Relaxed structures: Fm-3m Ni(100) on Fm-3m YN(100)

2 cells of Ni(100) on 1 of YN(100), with [010] along [011]; the film is strained by −0.4% and −0.4% in the plane and +0.4% along its normal. The learned potential PET-MAD placed the film on the substrate, for up to three pairs of terminations. DFT then relaxed up to 6 Å on each side of the interface, with the rest of the substrate held and the rest of the film rigid, and the same atoms of each slab alone.

The interface (N10Ni14Y10), relaxed in r2SCAN+rVV10:
34
Lattice="3.4554 0 0 0 3.4554 0 0 0 48" pbc="T T F"
Y 1.728 1.726 6.623
N 3.451 3.452 6.66
Y 0.003 0 9.004
N 1.723 1.727 8.987
N 0 0 11.457
Y 1.728 1.728 11.457
Y 0 0 13.901
N 1.728 1.728 13.901
N 0 0 16.344
Y 1.728 1.728 16.344
Y 0 0 18.787
N 1.728 1.728 18.787
N 0 0 21.231
Y 1.728 1.728 21.231
Y 0 0 23.674
N 1.728 1.728 23.674
N 3.445 0.002 26.123
Y 1.718 1.73 26.124
Y 3.439 0.004 28.52
N 1.698 1.735 28.515
Ni 1.661 1.745 30.557
Ni 3.37 0.022 31.114
Ni 1.637 0.024 32.647
Ni 3.364 1.751 32.647
Ni 3.36 0.025 34.398
Ni 1.633 1.752 34.392
Ni 1.631 0.025 36.13
Ni 3.359 1.752 36.13
Ni 3.359 0.025 37.872
Ni 1.631 1.752 37.872
Ni 1.631 0.025 39.614
Ni 3.359 1.752 39.614
Ni 3.359 0.025 41.356
Ni 1.631 1.752 41.356

The strained slab of Fm-3m Ni(100) alone (Ni14), relaxed in r2SCAN+rVV10:
14
Lattice="3.4554 0 0 0 3.4554 0 0 0 24" pbc="T T F"
Ni 3.348 0.027 6.812
Ni 1.62 1.754 6.812
Ni 1.62 0.027 8.493
Ni 3.348 1.754 8.493
Ni 3.348 0.027 10.252
Ni 1.62 1.754 10.252
Ni 1.62 0.027 12
Ni 3.348 1.754 12
Ni 3.348 0.027 13.742
Ni 1.62 1.754 13.742
Ni 1.62 0.027 15.484
Ni 3.348 1.754 15.484
Ni 3.348 0.027 17.226
Ni 1.62 1.754 17.226
